Relaxed surfaces of Cs5ScWB2O10 (P21)

Miller indices refer to the conventional cell with roughly a = 8.3 Å, b = 6.8 Å, c = 14.4 Å, beta = 98.6°. A slab's termination, or an adsorbate's site, needn't be the most stable one. Unless it was free, the lattice is the bulk crystal's, which may come from another functional.

A (001) slab (4 B, 10 Cs, 20 O, 2 Sc and 2 W atoms), relaxed in r2SCAN with the first 12 atoms held:
38
Lattice="6.7919 0 0 0 8.3279 0 0 0 29.583" pbc="T T F"
Cs 1.075 0.951 12.379
Sc 4.505 3.112 12.744
O 0.319 5.998 12.726
B 6.289 4.914 12.878
O 5.119 1.317 13.554
O 5.331 4.747 13.838
O 3.167 2.449 14.145
B 3.838 1.215 14.172
O 3.322 0.062 14.629
Cs 2.547 5.502 14.624
Cs 5.957 7.316 15.483
Cs 5.737 3.425 16.537
Cs 2.611 0.879 8.506
Cs 5.946 2.988 8.996
O 6.745 0.088 9.26
O 6.521 5.998 9.629
B 0.425 7.213 9.629
O 1.893 3.546 9.857
O 1.726 7.059 10.211
B 2.882 3.414 10.789
O 3.743 2.349 10.913
Sc 1.115 5.233 10.922
Cs 4.481 7.346 11.415
O 2.993 4.426 11.759
O 6.382 3.905 11.901
Cs 2.608 0.256 17.588
O 1.097 5.47 17.561
O 4 5.69 17.684
O 6.169 0.873 17.809
O 2.763 3.109 18.111
W 2.573 4.855 18.372
W 6.062 1.145 19.573
O 5.945 2.887 19.93
O 2.465 5.125 20.12
Cs 6.039 5.838 20.133
O 4.609 0.322 20.186
O 0.716 0.441 20.329
Cs 2.745 2.343 21.195

A (100) slab (8 B, 20 Cs, 40 O, 4 Sc and 4 W atoms), relaxed in r2SCAN:
76
Lattice="6.7919 0 0 0 14.4205 0 0 0 33.7524" pbc="T T F"
Cs 5.861 10.947 8.331
O 3.368 11.431 9.424
Cs 2.607 8.619 9.87
O 5.926 8.663 10.067
Cs 1.133 13.984 10.092
O 0.545 6.089 10.159
B 3.847 12.161 10.442
O 5.167 12.712 10.481
O 4.468 6.166 10.606
W 6.001 7.038 10.837
O 3.792 1.194 10.952
Cs 5.85 3.303 11.106
O 3.116 12.54 11.577
B 2.91 1.519 11.944
O 1.886 2.416 11.886
Sc 4.517 13.977 12.005
Cs 2.289 5.355 12.549
O 6.418 0.447 12.602
O 6.329 7.232 12.573
O 2.837 8.78 12.724
Cs 5.762 10.301 12.745
O 3.005 0.752 13.131
Sc 1.103 1.678 13.705
O 5.313 13.169 13.806
B 6.294 14.117 13.793
O 6.535 3.178 14.06
W 2.597 8.751 14.481
Cs 2.527 12.465 14.627
O 0.327 0.045 14.823
O 1.107 9.625 14.941
O 2.511 7.058 15.034
O 3.993 9.567 15.239
O 1.676 2.81 15.318
B 0.397 3.438 15.278
Cs 6.024 6.954 15.534
Cs 4.443 1.681 15.877
O 6.659 4.108 16.311
Cs 5.945 11.852 16.521
Cs 2.549 5.068 17.232
O 3.263 12.812 17.441
Cs 1.047 0.818 17.876
Cs 2.629 9.966 18.219
O 5.072 14.11 18.434
O 0.597 7.353 18.513
B 3.793 13.482 18.474
O 5.907 9.862 18.719
O 4.503 7.295 18.811
O 3.723 2.455 18.929
Cs 5.923 4.455 19.126
W 5.993 8.169 19.271
O 3.139 13.742 19.692
O 1.917 3.751 19.946
Sc 4.499 0.821 20.047
B 2.898 2.803 19.959
O 6.401 1.747 20.621
Cs 2.366 6.619 21.008
O 6.233 8.14 21.029
O 3.022 2.052 21.151
O 2.933 9.688 21.18
Cs 5.684 11.565 21.203
Sc 1.121 2.943 21.747
B 6.306 0.981 21.809
O 5.282 0.083 21.866
O 6.512 4.38 22.176
Cs 2.454 13.618 22.646
O 0.396 1.305 22.8
W 2.605 9.883 22.916
O 1.072 10.755 23.146
O 1.771 4.208 23.272
B 0.451 4.759 23.31
O 3.941 10.831 23.594
Cs 4.529 2.936 23.66
O 2.53 8.257 23.685
Cs 6.003 8.302 23.882
O 6.764 5.49 24.328
Cs 2.465 5.973 25.421

A (102) slab (12 B, 30 Cs, 60 O, 6 Sc and 6 W atoms), relaxed in r2SCAN with the first 52 atoms held:
114
Lattice="6.7919 0 0 0 23.6105 0 0 0 32.4972" pbc="T T F"
Cs 4.471 23.18 12.728
Cs 2.341 6.747 12.948
O 0.319 21.217 13.036
Cs 5.943 3.936 13.219
O 5.331 19.547 13.167
O 2.497 9.676 13.481
Cs 2.608 13.793 13.518
Cs 6.004 9.818 13.95
O 5.893 13.935 13.987
Cs 2.547 19.675 14.25
O 1.935 4.063 14.302
O 3.715 2.394 14.432
Cs 5.737 16.864 14.521
Cs 1.075 0.43 14.74
B 2.893 3.35 14.966
O 6.563 6.08 15.444
W 5.974 13.227 15.623
O 0.591 12.139 15.748
O 2.779 15.712 15.696
O 5.119 0.013 15.899
O 4.493 12.287 15.962
Cs 5.957 20.602 16.03
O 3.322 21.974 15.998
O 6.393 3.061 16.146
Sc 1.109 4.706 16.16
B 0.442 7.08 16.168
Sc 4.505 1.932 16.337
B 3.838 23.169 16.329
O 2.997 3.577 16.351
O 6.718 8.275 16.5
Cs 2.561 9.646 16.467
O 1.097 17.962 16.536
O 1.723 6.625 16.598
O 3.987 18.11 16.749
O 6.175 14.536 16.802
W 2.578 17.021 16.874
O 3.167 0.558 17.053
B 6.289 3.288 17.531
Cs 4.471 6.208 17.757
Cs 2.341 13.385 17.977
O 0.319 4.244 18.065
O 5.331 2.575 18.195
Cs 5.943 10.574 18.248
O 2.497 16.314 18.51
Cs 2.608 20.431 18.547
Cs 6.004 16.456 18.979
O 5.893 20.573 19.016
Cs 2.547 2.702 19.278
O 1.935 10.701 19.331
O 3.715 9.032 19.461
Cs 5.737 23.502 19.549
Cs 1.075 7.069 19.769
Cs 5.744 21.451 8.385
Cs 2.571 6.783 8.779
O 5.835 7.274 8.901
O 1.815 20.953 9.29
O 3.774 19.472 9.393
Cs 5.929 10.141 9.774
B 2.868 20.355 9.912
Cs 1.099 17.597 9.966
W 5.925 6.521 10.516
O 0.605 5.517 10.642
O 2.583 9.081 10.617
O 6.533 23.098 10.557
O 4.428 5.593 10.818
Cs 5.831 14.017 11.072
O 5.161 17.003 11.076
O 6.373 20.071 11.112
Sc 1.136 21.695 11.144
B 0.442 0.439 11.314
O 3.36 15.356 11.253
Sc 4.508 18.963 11.285
O 3.002 20.606 11.308
Cs 2.537 2.866 11.464
B 3.852 16.582 11.454
O 1.094 11.378 11.596
O 1.749 23.59 11.643
O 6.058 7.845 11.693
O 4.031 11.367 11.671
O 6.732 1.582 11.798
W 2.553 10.385 11.841
O 3.121 17.647 12.018
B 6.28 20.275 12.505
B 2.884 9.974 19.992
O 6.517 12.602 20.479
O 3.336 5.056 20.699
W 5.949 19.863 20.657
O 0.636 18.882 20.826
O 2.662 22.404 20.804
O 5.145 6.659 20.855
O 4.49 18.871 20.901
Cs 5.933 3.773 21.033
B 0.456 13.667 21.043
B 3.838 6.199 21.183
O 6.398 9.642 21.19
Sc 1.112 11.286 21.213
O 6.756 14.893 21.244
Sc 4.532 8.553 21.353
O 2.977 10.178 21.385
O 1.765 13.245 21.421
Cs 2.435 16.231 21.425
O 1.032 1.045 21.68
O 4.001 1.121 21.855
O 3.137 7.151 21.94
O 5.979 21.168 21.88
W 2.529 0.117 21.981
Cs 4.495 12.651 22.531
B 6.264 9.894 22.585
Cs 2.533 20.107 22.724
O 0.378 10.777 23.105
O 5.211 9.295 23.207
O 2.439 22.975 23.596
Cs 5.966 23.466 23.718
Cs 2.348 8.797 24.112

A (101) slab (8 B, 20 Cs, 40 O, 4 Sc and 4 W atoms), relaxed in r2SCAN with the first 43 atoms held:
76
Lattice="6.7919 0 0 0 17.7017 0 0 0 32.1672" pbc="T T F"
O 6.718 2.212 12.568
O 5.331 13.967 12.575
Cs 2.561 3.536 12.927
O 0.591 6.131 12.946
O 0.319 15.605 12.924
W 5.974 7.21 13.135
Cs 5.737 11.01 13.111
O 4.493 6.212 13.192
Cs 4.471 17.575 13.186
Cs 2.547 13.782 13.65
O 2.779 9.572 13.91
O 6.175 8.13 14.637
Cs 5.943 3.92 14.897
Cs 1.075 0.127 15.361
Cs 2.341 6.692 15.436
W 2.578 10.492 15.412
O 1.097 11.49 15.355
O 3.715 2.097 15.623
O 3.987 11.571 15.601
Cs 5.957 14.165 15.62
O 1.935 3.734 15.972
O 3.322 15.49 15.979
B 2.893 2.862 16.406
O 5.119 17.099 16.352
B 3.838 16.541 16.636
O 2.497 9.349 16.779
Sc 4.505 1.113 17.318
Cs 6.004 9.352 17.27
O 6.393 2.25 17.456
O 6.563 5.344 17.64
O 3.167 17.294 17.614
O 2.997 2.686 17.798
Sc 1.109 3.823 17.937
Cs 2.608 13.286 17.985
O 5.893 13.289 18.475
B 0.442 6.097 18.618
B 6.289 2.074 18.848
O 1.723 5.539 18.902
O 5.331 1.202 19.282
O 6.718 7.148 19.276
O 0.319 2.839 19.631
Cs 2.561 8.473 19.634
O 0.591 11.067 19.653
Cs 5.757 17.164 8.487
Cs 1.094 13.158 8.923
O 3.799 14.961 8.935
Cs 5.989 9.493 9.058
O 1.828 16.391 9.249
O 3.445 10.366 9.688
B 2.891 15.664 9.683
O 5.159 12.101 9.861
B 3.859 11.565 10.129
Sc 4.506 13.936 10.609
O 6.388 15.022 10.751
O 3.091 12.46 10.885
O 6.535 0.365 10.997
O 3.023 15.505 11.091
Sc 1.139 16.607 11.245
Cs 2.625 8.178 11.41
O 5.901 8.338 11.739
B 0.434 1.157 11.94
B 6.288 14.846 12.147
O 1.718 0.595 12.228
Cs 4.541 4.781 19.681
O 4.462 11.148 19.822
W 5.955 12.125 19.835
Cs 5.638 16.041 19.792
Cs 2.463 0.98 20.367
O 2.804 14.376 20.686
O 6.108 12.988 21.39
Cs 2.422 11.719 21.925
O 1.017 16.318 21.949
W 2.511 15.367 22.137
O 3.913 16.438 22.358
O 2.337 14.249 23.519
Cs 5.97 14.81 23.738
